Relaxed point defects in Ni7Ir3 (C2/m)

Each is one defect in a periodic cell, named by the atoms that it adds and removes. Nearby atoms may have rearranged, and its site needn't be the most stable one. Unless it was free, the lattice is the bulk crystal's, which may come from another functional.

One interstitial H atom (HIr12Ni28, net moment 31.7 μB), relaxed in r2SCAN with the lattice free:
41
Lattice="-5.4976 -1.8152 -5.0693 6.5187 -5.4467 0.0412 -7.5385 -1.8142 4.9858" pbc="T T T"
Ni -0.473 -5.447 -4.081
Ni -4.519 -3.635 -3.568
Ni -1.986 -7.267 -3.023
Ni -1.982 -3.623 -3.022
Ir -5.997 -5.44 -2.559
Ir -5.997 -1.848 -2.559
H 0.522 -5.446 -2.518
Ni -3.504 -5.445 -2.056
Ni -3.492 -1.823 -2.055
Ni -0.992 -5.445 -1.475
Ni -7.477 -3.633 -1.548
Ni -0.955 -1.811 -1.509
Ni -5.017 -7.262 -1.053
Ni 1.518 -5.446 -0.954
Ni -5.016 -3.633 -1.038
Ir -2.482 -7.263 -0.556
Ir -8.996 -5.446 -0.597
Ir -2.481 -3.627 -0.555
Ir 4.041 -5.449 -0.515
Ni -6.503 -5.435 -0.055
Ni 0.009 -3.621 0.006
Ni -6.51 -1.825 -0.036
Ir -4.012 -5.444 0.506
Ir -10.532 -3.633 0.464
Ir 2.501 -3.628 0.549
Ir -4.016 -1.814 0.506
Ni -7.997 -3.627 0.947
Ni -1.477 -5.445 1.003
Ni -1.48 -1.819 0.991
Ni -5.502 -7.262 1.425
Ni 0.971 -5.444 1.516
Ni -5.536 -3.627 1.457
Ni -2.99 -7.262 2.006
Ni -2.995 -3.632 2.007
Ir -7.015 -5.413 2.468
Ir -7.015 -1.82 2.468
Ni -4.508 -5.44 2.973
Ni -4.52 -1.813 2.971
Ni -1.967 -5.447 3.503
Ni -6.035 -3.626 3.987
Ni -7.524 -1.824 4.972
